Relaxed structures: amorphous Zr68Si32 oxide

A learned potential made each cell by melting and quenching, and DFT then relaxed it at 0 K.

A cell of the glass, with its volume free (O68Si11Zr23), relaxed in r2SCAN+rVV10:
102
Lattice="10.8952 0 0 0 10.8952 0 0 0 10.8952" pbc="T T T"
O 3.015 3.553 0.191
O 10.167 6.449 0.426
Zr 3.583 5.551 0.498
Zr 7.355 4.377 0.733
O 4.104 7.697 0.699
O 1.656 0.86 0.93
O 6.699 2.525 0.853
O 9.727 1.256 1.11
Zr 8.953 7.715 1.091
O 0.388 3.695 1.312
O 10.186 9.395 1.283
O 7.364 6.433 1.477
O 5.35 4.868 1.632
O 4.46 1.706 1.951
Si 3.841 8.515 2.085
Si 6.102 1.821 2.17
Zr 0.376 1.964 2.203
O 2.392 9.237 2.196
O 4.79 9.823 2.176
O 2.897 5.293 2.34
O 8.358 4.007 2.442
Zr 2.995 0.38 2.646
O 6.855 0.478 2.622
O 2.263 2.291 3.074
Zr 3.872 3.578 3.057
Zr 0.44 9.031 3.115
Zr 6.009 6.17 3.179
O 9.466 7.787 3.167
O 4.285 7.556 3.323
O 0.975 0.084 3.359
O 6.001 2.885 3.442
O 1.373 7.294 3.425
O 9.779 2.015 3.677
O 6.903 8.105 3.686
Si 8.978 3.501 3.809
Zr 5.992 10.084 4.02
O 10.196 4.476 4.234
O 4.563 5.253 4.268
Si 8.428 8.255 4.306
O 4.044 0.082 4.379
Zr 2.78 6.489 4.436
O 8.509 9.849 4.524
O 7.265 5.413 4.577
O 2.031 4.513 4.668
O 4.126 2.817 5.004
O 8.12 2.962 5.086
O 6.816 0.722 5.219
Zr 8.825 0.885 5.153
O 0.181 9.001 5.241
Si 0.488 4.579 5.298
Zr 6.083 2.616 5.658
O 8.552 7.365 5.68
O 5.351 9.218 5.758
O 0.477 6.061 5.913
O 2.789 8.517 5.864
Si 7.549 6.027 6.044
O 0.659 3.414 6.397
Zr 3.092 3.758 6.394
Si 1.287 8.986 6.417
Zr 3.615 10.878 6.396
O 3.215 6.005 6.631
O 6.201 6.595 6.674
O 9.897 1.095 6.771
O 2.575 1.799 6.763
O 5.091 1.229 6.931
O 8.562 5.198 7.016
O 1.572 10.484 7.011
O 5.139 4.03 7.128
Zr 4.739 7.876 7.122
Zr 10.016 6.777 7.349
O 7.241 2.357 7.442
Zr 0.711 1.664 7.628
O 0.852 7.969 7.644
O 4.402 9.895 7.998
O 7.482 10.061 8.109
Zr 2.102 6.279 8.394
Zr 6.291 0.727 8.539
O 2.502 3.929 8.467
O 8.687 7.713 8.484
O 0.074 5.636 8.611
Zr 8.633 3.118 8.704
O 3.426 7.699 8.744
Si 5.381 4.142 8.755
O 10.661 2.911 8.963
O 6.033 8.072 9.018
Si 7.536 8.705 8.999
O 4.726 2.666 9.257
O 2.302 1.52 9.392
O 6.866 4.204 9.378
O 4.535 5.303 9.502
O 0.201 0.136 9.615
O 8.181 1.334 9.594
Si 3.139 2.923 9.629
Zr 4.411 9.198 9.961
O 5.543 10.794 10.195
Si 1.668 0.296 10.325
O 2.591 9.908 10.295
O 1.87 5.952 10.401
O 9.003 4.195 10.458
Zr 0.074 4.747 10.592
O 8.067 9.074 10.551
Zr 9.35 10.891 10.697
